Relaxed structures: amorphous Sr0.9Zr0.1O1.1 on 4H-SiC

The learned potential PET-MAD made the insulator by melting and quenching. DFT then relaxed each cell, the stacks only partly.

A periodic stack with two interfaces, and hydrogen caps where the channel is cut (C120H24O60Si120Sr40Zr4), relaxed in r2SCAN:
368
Lattice="9.2284 5.328 0 -9.2284 5.328 0 0 0 50.4723" pbc="T T T"
Si 1.568 2.657 0.443
C -3.064 1.812 0.537
C -4.675 4.474 0.512
C 3.064 7.094 0.529
Si 0.009 10.632 0.518
C -1.548 4.423 0.619
C 1.539 4.446 0.613
C 4.638 4.432 0.56
C 7.676 4.437 0.622
C -3.074 7.093 0.578
C -0.018 7.108 0.619
C 0.016 1.768 0.732
C -6.134 7.102 0.676
C 1.53 9.726 0.694
Si -3.086 1.793 2.449
Si -4.624 4.445 2.438
Si 3.078 7.099 2.443
Si -1.555 4.44 2.485
Si 4.622 4.445 2.461
Si 1.544 4.451 2.541
Si -3.07 7.097 2.464
Si -0.009 7.101 2.484
Si -1.551 9.755 2.547
Si -0.007 1.782 2.628
Si -6.132 7.1 2.56
Si 1.551 9.744 2.57
C -1.538 0.888 3.142
C 1.538 0.888 3.142
C -6.152 3.552 3.142
C -3.076 3.552 3.142
C 0 3.552 3.142
C 3.076 3.552 3.142
C 6.152 3.552 3.142
C -4.614 6.216 3.142
C -1.538 6.216 3.142
C 1.538 6.216 3.142
C 4.614 6.216 3.142
C 0 8.88 3.142
Si -1.538 0.888 5.036
Si 1.538 0.888 5.036
Si -6.152 3.552 5.036
Si -3.076 3.552 5.036
Si 0 3.552 5.036
Si 3.076 3.552 5.036
Si 6.152 3.552 5.036
Si -4.614 6.216 5.036
Si -1.538 6.216 5.036
Si 1.538 6.216 5.036
Si 4.614 6.216 5.036
Si 0 8.88 5.036
C -3.076 1.776 5.666
C 0 1.776 5.666
C 3.076 1.776 5.666
C -7.69 4.44 5.666
C -4.614 4.44 5.666
C -1.538 4.44 5.666
C 1.538 4.44 5.666
C 4.614 4.44 5.666
C 7.69 4.44 5.666
C -3.076 7.104 5.666
C 0 7.104 5.666
C 3.076 7.104 5.666
Si -3.076 1.776 7.554
Si 0 1.776 7.554
Si 3.076 1.776 7.554
Si -7.69 4.44 7.554
Si -4.614 4.44 7.554
Si -1.538 4.44 7.554
Si 1.538 4.44 7.554
Si 4.614 4.44 7.554
Si 7.69 4.44 7.554
Si -3.076 7.104 7.554
Si 0 7.104 7.554
Si 3.076 7.104 7.554
C 0 0 8.178
C -4.614 2.664 8.178
C -1.538 2.664 8.178
C 1.538 2.664 8.178
C 4.614 2.664 8.178
C -6.152 5.328 8.178
C -3.076 5.328 8.178
C 0 5.328 8.178
C 3.076 5.328 8.178
C 6.152 5.328 8.178
C -1.538 7.992 8.178
C 1.538 7.992 8.178
Si 0 0 10.071
Si -4.614 2.664 10.071
Si -1.538 2.664 10.071
Si 1.538 2.664 10.071
Si 4.614 2.664 10.071
Si -6.152 5.328 10.071
Si -3.076 5.328 10.071
Si 0 5.328 10.071
Si 3.076 5.328 10.071
Si 6.152 5.328 10.071
Si -1.538 7.992 10.071
Si 1.538 7.992 10.071
C -3.076 1.776 10.702
C 0 1.776 10.702
C 3.076 1.776 10.702
C -7.69 4.44 10.702
C -4.614 4.44 10.702
C -1.538 4.44 10.702
C 1.538 4.44 10.702
C 4.614 4.44 10.702
C 7.69 4.44 10.702
C -3.076 7.104 10.702
C 0 7.104 10.702
C 3.076 7.104 10.702
H -3.076 1.776 11.772
H 0 1.776 11.772
H 3.076 1.776 11.772
H -7.69 4.44 11.772
H -4.614 4.44 11.772
H -1.538 4.44 11.772
H 1.538 4.44 11.772
H 4.614 4.44 11.772
H 7.69 4.44 11.772
H -3.076 7.104 11.772
H 0 7.104 11.772
H 3.076 7.104 11.772
H -3.076 1.776 15.632
H 0 1.776 15.632
H 3.076 1.776 15.632
H -7.69 4.44 15.632
H -4.614 4.44 15.632
H -1.538 4.44 15.632
H 1.538 4.44 15.632
H 4.614 4.44 15.632
H 7.69 4.44 15.632
H -3.076 7.104 15.632
H 0 7.104 15.632
H 3.076 7.104 15.632
C -3.076 1.776 16.702
C 0 1.776 16.702
C 3.076 1.776 16.702
C -7.69 4.44 16.702
C -4.614 4.44 16.702
C -1.538 4.44 16.702
C 1.538 4.44 16.702
C 4.614 4.44 16.702
C 7.69 4.44 16.702
C -3.076 7.104 16.702
C 0 7.104 16.702
C 3.076 7.104 16.702
Si 0 0 17.333
Si -4.614 2.664 17.333
Si -1.538 2.664 17.333
Si 1.538 2.664 17.333
Si 4.614 2.664 17.333
Si -6.152 5.328 17.333
Si -3.076 5.328 17.333
Si 0 5.328 17.333
Si 3.076 5.328 17.333
Si 6.152 5.328 17.333
Si -1.538 7.992 17.333
Si 1.538 7.992 17.333
C 0 0 19.227
C -4.614 2.664 19.227
C -1.538 2.664 19.227
C 1.538 2.664 19.227
C 4.614 2.664 19.227
C -6.152 5.328 19.227
C -3.076 5.328 19.227
C 0 5.328 19.227
C 3.076 5.328 19.227
C 6.152 5.328 19.227
C -1.538 7.992 19.227
C 1.538 7.992 19.227
Si -3.076 1.776 19.85
Si 0 1.776 19.85
Si 3.076 1.776 19.85
Si -7.69 4.44 19.85
Si -4.614 4.44 19.85
Si -1.538 4.44 19.85
Si 1.538 4.44 19.85
Si 4.614 4.44 19.85
Si 7.69 4.44 19.85
Si -3.076 7.104 19.85
Si 0 7.104 19.85
Si 3.076 7.104 19.85
C -3.076 1.776 21.738
C 0 1.776 21.738
C 3.076 1.776 21.738
C -7.69 4.44 21.738
C -4.614 4.44 21.738
C -1.538 4.44 21.738
C 1.538 4.44 21.738
C 4.614 4.44 21.738
C 7.69 4.44 21.738
C -3.076 7.104 21.738
C 0 7.104 21.738
C 3.076 7.104 21.738
Si -1.538 0.888 22.369
Si 1.538 0.888 22.369
Si -6.152 3.552 22.369
Si -3.076 3.552 22.369
Si 0 3.552 22.369
Si 3.076 3.552 22.369
Si 6.152 3.552 22.369
Si -4.614 6.216 22.369
Si -1.538 6.216 22.369
Si 1.538 6.216 22.369
Si 4.614 6.216 22.369
Si 0 8.88 22.369
C -1.538 0.888 24.262
C 1.538 0.888 24.262
C -6.152 3.552 24.262
C -3.076 3.552 24.262
C 0 3.552 24.262
C 3.076 3.552 24.262
C 6.152 3.552 24.262
C -4.614 6.216 24.262
C -1.538 6.216 24.262
C 1.538 6.216 24.262
C 4.614 6.216 24.262
C 0 8.88 24.262
Si -7.696 4.444 24.787
Si -4.592 4.445 24.841
Si 3.088 7.084 24.85
Si -0.022 1.774 24.944
Si 3.075 1.79 24.86
Si 4.619 4.432 24.939
Si 7.68 4.447 24.911
Si -3.077 7.114 24.913
Si -0.008 7.093 24.857
Si -1.522 4.434 24.952
Si 1.54 4.426 24.955
Si 6.142 7.108 24.962
C -7.667 4.429 26.693
C -4.575 4.479 26.728
C 3.087 7.081 26.748
C -0.041 1.734 26.844
C 3.051 1.787 26.77
C 4.624 4.424 26.822
C -3.082 7.114 26.779
C -0.003 7.099 26.773
C -1.532 9.767 26.774
C -1.499 4.438 26.86
C 1.567 4.412 26.865
C 6.089 7.13 26.895
Si -6.129 5.341 26.971
Si 1.555 7.962 26.959
Si -1.559 8.004 27.422
Si 1.484 2.604 27.513
Si -4.717 2.763 27.461
Si 0.066 5.329 27.536
Si 3.116 5.317 27.525
Si 6.165 5.305 27.499
Si -3.023 5.367 27.451
Si -4.622 7.975 27.483
Si 0.009 10.588 27.451
Si -1.575 2.651 27.572
O -5.148 3.125 28.992
O -1.47 7.921 29.01
O 0.316 10.223 28.989
O 1.477 2.383 29.101
O 6.259 5.223 29.105
O -3.091 5.358 29.051
O 0.203 5.53 29.13
O 3.243 5.517 29.118
O -4.772 7.839 29.083
O -1.631 2.625 29.201
Sr 0.566 8.008 30.167
Sr -5.029 5.392 30.307
Sr 5.104 6.849 30.399
Sr -1.439 4.632 30.622
Sr -3.019 8.628 30.582
Sr -0.255 1.101 30.71
Sr 2.588 3.7 30.652
O -3.603 4.315 31.911
O -0.996 7.484 31.986
O -5.003 7.651 32.141
O 0.945 9.815 32.093
O 0.75 2.868 32.191
O 7.186 5.131 32.38
O 4.222 6.37 32.563
Zr -0.769 9.083 33.187
Sr -6.993 6.529 33.336
Sr -3.358 6.301 33.5
Sr -3.523 2.696 33.65
Sr 2.332 7.331 33.685
Sr 5.012 4.37 33.774
Sr 0.262 3.696 34.427
O -2.244 8.32 34.499
O 0.527 8.711 34.74
O -2.003 4.575 34.835
O 1.442 5.677 35.074
O -5.193 6.085 35.176
O 3.915 8.175 35.374
O 1.103 1.704 35.562
Sr -0.618 6.718 35.628
Sr -7.156 4.666 35.968
O 4.546 4.471 36.098
Sr -3.804 4.534 36.434
Sr 3.253 2.568 36.803
Sr 3.187 6.208 36.933
Sr 6.307 3.818 37.454
Sr -0.129 1.418 37.803
O -0.433 6.471 37.98
O 1.978 4.129 38.192
O -7.797 5.009 38.224
O 7.017 5.804 38.548
O -3.633 4.55 38.755
O -4.466 7.766 38.82
Zr 0.333 4.862 38.913
O 3.434 7.597 39.157
Sr 0.735 8.229 39.349
O -0.718 3.239 39.388
Sr -3.247 2.441 39.566
Sr -5.843 4.745 39.564
Sr -2.793 6.379 40.106
O 0.909 5.683 40.581
O -1.255 8.209 40.619
Sr 3.424 3.194 40.717
Sr 7.076 4.97 40.895
Sr 3.035 6.576 41.423
O 1.852 8.881 41.566
O 4.802 4.899 41.742
O -5.332 5.964 41.792
Sr -0.347 3.423 41.898
O -1.788 5.374 42.102
Sr -0.191 7.086 42.437
O -1.567 1.349 42.522
Zr -6.117 4.425 42.812
O 1.936 3.136 42.922
O -4.635 3.116 43.008
O 1.79 6.146 43.488
Sr 5.51 6.272 43.739
Sr -2.719 4.559 44.01
Sr -5.384 7.363 44.099
Sr 0.151 1.221 44.306
O -6.779 5.342 44.422
O -0.416 3.706 44.481
Zr 1.466 4.527 44.561
O -3.461 6.316 45.536
O 2.794 3.408 45.764
O 4.769 6.267 45.984
O 8.158 5.786 46.119
O 0.915 5.556 46.25
Sr 4.902 4.17 47.174
Sr -1.304 6.286 47.214
Sr 2.749 6.997 47.159
Sr -2.711 1.932 47.28
Sr -4.896 5.711 47.421
Sr 1.268 3.676 47.751
Sr -0.245 10.099 47.992
O -4.659 2.723 48.679
O 3.065 5.139 48.746
O -2.986 5.276 48.747
O 6.362 5.347 48.78
O -4.78 7.785 48.798
O -1.53 8.12 48.77
O 1.38 8.194 48.784
O -0.972 2.51 48.871
O 0.029 5.312 48.884
O -6.79 5.597 48.878
Si -4.641 2.697 50.292
Si -1.468 2.673 50.404
Si -3.072 5.311 50.357
Si 3.108 5.307 50.358
Si -6.289 5.368 50.401
Si 6.166 5.364 50.378
Si -4.606 7.962 50.386
Si -1.545 7.969 50.373
Si 1.492 7.975 50.366
Si -0.042 5.343 50.463
